Relaxed surfaces of Al2Ga4P4S3 (Imm2)

Miller indices refer to the conventional cell with roughly a = 26.5 Å, b = 3.8 Å, c = 5.4 Å. A slab's termination, or an adsorbate's site, needn't be the most stable one. Unless it was free, the lattice is the bulk crystal's, which may come from another functional.

A (100) slab (2 Al, 4 Ga, 4 P and 3 S atoms), relaxed in r2SCAN with the first 6 atoms held:
13
Lattice="3.7973 0 0 0 5.4291 0 0 0 25.4059" pbc="T T F"
Al 1.899 2.713 10.615
S 0 1.375 10.715
P 1.899 4.113 12.544
Ga 0 0.05 12.628
P 0 1.423 14.535
Ga 1.899 2.802 14.505
S 0 1.592 6.404
Al 1.899 2.363 7.258
S 1.899 3.912 8.8
P 1.899 4.165 16.441
Ga 0 0.114 16.531
Ga 1.899 2.432 17.978
P 0 1.287 18.596

A (110) slab (6 Al, 12 Ga, 12 P and 9 S atoms), relaxed in r2SCAN:
39
Lattice="5.4291 0 0 -2.7145 13.4298 0 0 0 24.688" pbc="T T F"
S 1.313 2.032 6.908
P 1.511 5.827 7.241
Ga 0.365 3.877 7.61
P 1.498 9.604 7.941
Ga 0.394 7.596 8.191
S 1.091 13.202 8.253
Al 2.572 1.565 8.664
Al 0.279 11.321 8.891
P 4.014 3.474 9.037
Ga 2.718 5.431 9.255
P -1.356 7.317 9.688
Ga 2.686 9.199 9.922
S -1.405 11.096 10.385
S 1.306 1.361 10.617
Ga -0.029 3.267 10.937
P 1.375 5.137 11.205
Ga 0.017 7.024 11.601
P 1.357 8.959 11.872
Al -0.068 10.827 12.263
S 1.203 12.625 12.344
Al 2.647 0.993 12.425
P 4.071 2.861 12.816
Ga 2.732 4.795 13.087
P -1.34 6.682 13.483
Ga 2.685 8.552 13.751
S -1.409 10.459 14.071
S 1.309 0.723 14.303
Ga -0.029 2.621 14.766
P 1.359 4.503 15
Ga 0.004 6.389 15.433
P 1.3 8.345 15.651
Al 2.994 0.498 15.797
Al -0.143 10.255 16.024
S 1.091 12.047 16.435
Ga 3.109 4.223 16.497
P 4.213 2.215 16.747
Ga 3.079 7.942 17.078
P -1.204 5.992 17.447
S -1.401 9.787 17.78

A (010) slab (12 Al, 24 Ga, 24 P and 18 S atoms), relaxed in r2SCAN:
78
Lattice="5.4291 0 0 0 26.5899 0 0 0 23.4333" pbc="T T F"
S 0.566 13.295 6.395
P 1.533 5.86 6.672
P 1.533 20.73 6.672
S 1.376 2.043 6.848
S 1.376 24.547 6.848
P 1.493 9.718 6.865
P 1.493 16.872 6.865
Ga 0.41 3.955 7.304
Ga 0.41 22.635 7.304
Ga 0.403 7.736 7.371
Ga 0.403 18.854 7.371
Al 0.199 11.495 7.566
Al 0.199 15.095 7.566
Al 2.641 1.781 8.646
Al 2.641 24.809 8.646
Ga 2.747 5.724 8.718
Ga 2.747 20.866 8.718
S 3.912 0 8.781
P 4.049 3.759 8.763
P 4.049 22.83 8.763
P 4.082 7.664 8.892
Ga 2.676 9.545 8.889
Ga 2.676 17.045 8.889
P 4.082 18.925 8.892
S 3.995 11.483 9.107
S 3.995 15.107 9.107
S 1.332 1.898 10.61
S 1.188 13.295 10.642
S 1.332 24.691 10.61
Ga 5.428 3.822 10.676
P 1.392 5.722 10.688
P 1.392 20.868 10.688
Ga 5.428 22.768 10.676
Ga 0.028 7.64 10.833
P 1.362 9.593 10.849
P 1.362 16.997 10.849
Ga 0.028 18.95 10.833
Al 5.372 11.499 10.987
Al 5.372 15.091 10.987
Al 2.658 1.796 12.446
Al 2.658 24.793 12.446
P 4.077 3.702 12.585
Ga 2.742 5.655 12.601
Ga 2.742 20.935 12.601
P 4.077 22.888 12.585
P 4.106 7.573 12.745
P 4.106 19.017 12.745
S 3.902 0 12.791
Ga 2.714 9.473 12.758
S 4.047 11.396 12.823
S 4.047 15.193 12.823
Ga 2.714 17.117 12.758
S 1.28 1.812 14.326
S 1.28 24.778 14.326
Ga 5.39 3.75 14.544
P 1.368 5.631 14.541
P 1.368 20.959 14.541
Ga 5.39 22.84 14.544
Ga 0.032 7.571 14.715
P 1.334 9.536 14.671
S 1.198 13.295 14.652
P 1.334 17.054 14.671
Ga 0.032 19.019 14.715
Al 5.356 11.514 14.788
Al 5.356 15.076 14.788
Al 2.914 1.8 15.867
Al 2.914 24.79 15.867
Ga 3.118 5.559 16.062
Ga 3.125 9.34 16.129
Ga 3.125 17.25 16.129
Ga 3.118 21.031 16.062
P 4.208 3.577 16.568
S 4.091 11.252 16.585
S 4.091 15.338 16.585
P 4.208 23.013 16.568
P 4.248 7.435 16.761
P 4.248 19.155 16.761
S 3.28 0 17.039

A (712) slab (12 Al, 24 Ga, 24 P and 18 S atoms), relaxed in r2SCAN with the first 39 atoms held:
78
Lattice="9.3356 0 0 -3.1913 15.3784 0 0 0 25.354" pbc="T T F"
S 6.986 9.864 10.747
Al 6.245 11.917 10.743
Ga 6.309 5.427 10.849
S 0.833 7.648 10.833
S 3.923 11.996 10.806
P 0.813 14.122 10.788
Ga 3.152 14.191 10.836
P 0.896 1.009 10.851
Ga 3.242 0.975 10.851
Ga 0.119 3.233 10.887
P 7.108 3.216 10.857
P 3.971 5.502 10.886
Al 3.156 7.742 10.87
S 7.08 6.538 12.742
S 3.897 8.754 12.657
Al 3.156 10.807 12.652
S 0.833 10.886 12.716
P -2.276 13.012 12.697
Ga 0.063 13.081 12.745
P 4.019 2.106 12.766
Ga 6.365 2.124 12.796
Ga 3.22 4.317 12.759
P 0.882 4.392 12.795
Al 0.067 6.632 12.779
Ga -3.038 15.243 12.76
P 3.951 15.278 12.761
S 0.808 7.644 14.566
Al 0.067 9.698 14.561
S 7.08 9.776 14.625
P 3.971 11.902 14.607
P 0.93 0.996 14.675
Ga 3.276 1.014 14.706
Ga 0.131 3.207 14.668
P 7.128 3.282 14.704
S 3.991 5.428 14.652
Al 6.313 5.522 14.688
Ga 6.309 11.971 14.654
Ga 3.208 14.133 14.67
P 0.862 14.168 14.67
P 0.666 0.898 6.815
P 6.965 3.128 6.846
P 3.903 5.333 6.832
P 0.744 7.636 6.907
S 6.975 9.681 7.001
S 0.601 14.245 7.019
Ga -0.173 2.931 7.429
Ga 2.828 0.775 7.473
Ga 6.108 5.151 7.487
Ga 2.939 7.314 7.457
Al -0.254 9.637 7.615
S 0.926 11.086 8.688
Ga 0.051 6.524 8.822
Al -0.063 13.067 8.765
P 3.812 15.089 8.784
Ga 6.389 1.956 8.866
Ga 3.235 4.347 8.888
Al 6.223 8.886 8.919
S -2.376 13.101 8.936
Ga 6.102 15.315 8.891
P 4.014 2.132 8.951
P 0.879 4.342 8.953
P 7.051 6.639 9.012
S 3.88 8.795 8.955
Al 5.869 8.383 15.837
Ga 2.76 10.654 16.031
Al 2.46 6.557 16.1
Ga -0.202 12.753 16.143
Ga 6.169 1.78 16.222
Ga 6.058 14.951 16.185
S 1.049 4.514 16.338
S 6.928 6.635 16.48
S 3.773 8.682 16.512
Al 3.227 4.012 16.728
P 0.613 10.64 16.685
P 3.959 1.843 16.832
P -2.404 12.886 16.756
P 3.854 15.098 16.776
S 3.43 5.814 17.977
